Relaxed structures: Fd-3m La2Zr2O7(110) on F-43m CdSe(110)

1 cell of La2Zr2O7(110) on 3 of CdSe(110), with [1-10] along [1-1-2]; the film is strained by −1.8% and −1.8% in the plane and +1.6% along its normal. The learned potential PET-MAD placed the film on the substrate, for up to three pairs of terminations. DFT then relaxed up to 6 Å on each side of the interface, with the rest of the substrate held and the rest of the film rigid, and the same atoms of each slab alone.

The strained slab of Fd-3m La2Zr2O7(110) alone (20 La, 70 O and 20 Zr atoms), relaxed in r2SCAN+rVV10:
110
Lattice="4.3211 6.1109 0 -8.6421 6.1109 0 0 0 33.6" pbc="T T F"
O -0.086 0.709 6.945
O 2.265 4.037 6.944
La -0.131 3.237 7.152
Zr 2.356 6.061 7.28
O -2.369 2.029 7.53
O 0.261 5.745 7.533
O -1.877 4.47 8.611
O 0.879 2.522 9.013
La -7.5 6.191 8.963
O -0.705 8.223 8.969
La -5.373 9.197 8.961
Zr -3.214 3.008 9.106
O 2.902 5.675 9.121
Zr -0.944 6.217 9.108
O -5.173 6.8 9.059
O -3.297 10.057 9.078
O -2.263 2.132 10.625
O -4.129 4.126 10.625
O 0.199 5.614 10.627
O -2.303 6.705 10.629
Zr -4.334 6.206 10.875
La -2.167 9.257 10.892
Zr 2.22 6.157 11.043
La 0.137 3.047 11.099
O -0.164 0.587 11.341
O 2.356 4.15 11.341
O -6.282 5.691 11.349
O -4.496 8.214 11.349
O 1.468 2.107 12.921
La -3.218 3.126 12.922
O -1.035 3.877 12.923
O -3.614 5.689 12.923
Zr -7.54 6.181 12.921
La -1.059 6.181 12.923
O 1.496 6.674 12.922
O -1.077 8.486 12.923
Zr -5.378 9.237 12.922
O -3.579 10.254 12.926
O -0.149 0.578 14.533
O 2.375 4.138 14.532
O -6.285 5.677 14.531
O -4.49 8.227 14.535
La 0.024 3.125 14.858
Zr -4.3 6.184 14.859
Zr 2.184 6.181 14.858
La -2.137 9.237 14.859
O -2.331 2.114 15.185
O -4.102 4.142 15.187
O 0.195 5.676 15.186
O -2.31 6.689 15.186
O 1.083 2.375 16.796
Zr -3.217 3.126 16.795
O -1.418 4.143 16.799
O 2.868 5.688 16.796
La -7.54 6.181 16.796
Zr -1.058 6.181 16.794
O -4.985 6.674 16.795
O -0.693 8.218 16.794
La -5.378 9.237 16.795
O -3.196 9.988 16.796
O -2.33 2.116 18.409
O -4.107 4.138 18.405
O 0.196 5.677 18.404
O -2.31 6.688 18.406
La 0.024 3.126 18.732
Zr -4.298 6.181 18.731
Zr 2.182 6.184 18.732
La -2.136 9.236 18.731
O -0.149 0.578 19.059
O 2.38 4.142 19.06
O -6.286 5.676 19.059
O -4.491 8.225 19.058
O 1.468 2.107 20.667
La -3.218 3.126 20.668
O -1.035 3.877 20.669
O -3.614 5.689 20.669
Zr -7.54 6.181 20.667
La -1.059 6.181 20.669
O 1.496 6.674 20.668
O -1.077 8.486 20.669
Zr -5.378 9.237 20.668
O -3.579 10.254 20.672
O -0.162 0.592 22.242
O 2.352 4.147 22.246
O -6.278 5.694 22.227
O -4.498 8.211 22.23
La 0.148 3.035 22.486
Zr 2.224 6.155 22.543
Zr -4.338 6.208 22.715
La -2.167 9.26 22.705
O 0.201 5.626 22.948
O -2.271 2.127 22.951
O -4.125 4.135 22.971
O -2.309 6.703 22.966
Zr -3.205 3 24.476
O 2.902 5.679 24.458
Zr -0.934 6.214 24.471
O -5.185 6.81 24.527
O -3.312 10.068 24.494
O 0.846 2.541 24.582
La -7.498 6.196 24.632
O -0.702 8.224 24.605
La -5.38 9.197 24.62
O -1.863 4.462 24.961
O -2.367 2.024 26.056
O 0.267 5.75 26.051
Zr 2.356 6.063 26.302
La -0.135 3.249 26.441
O -0.079 0.693 26.649
O 2.279 4.035 26.641
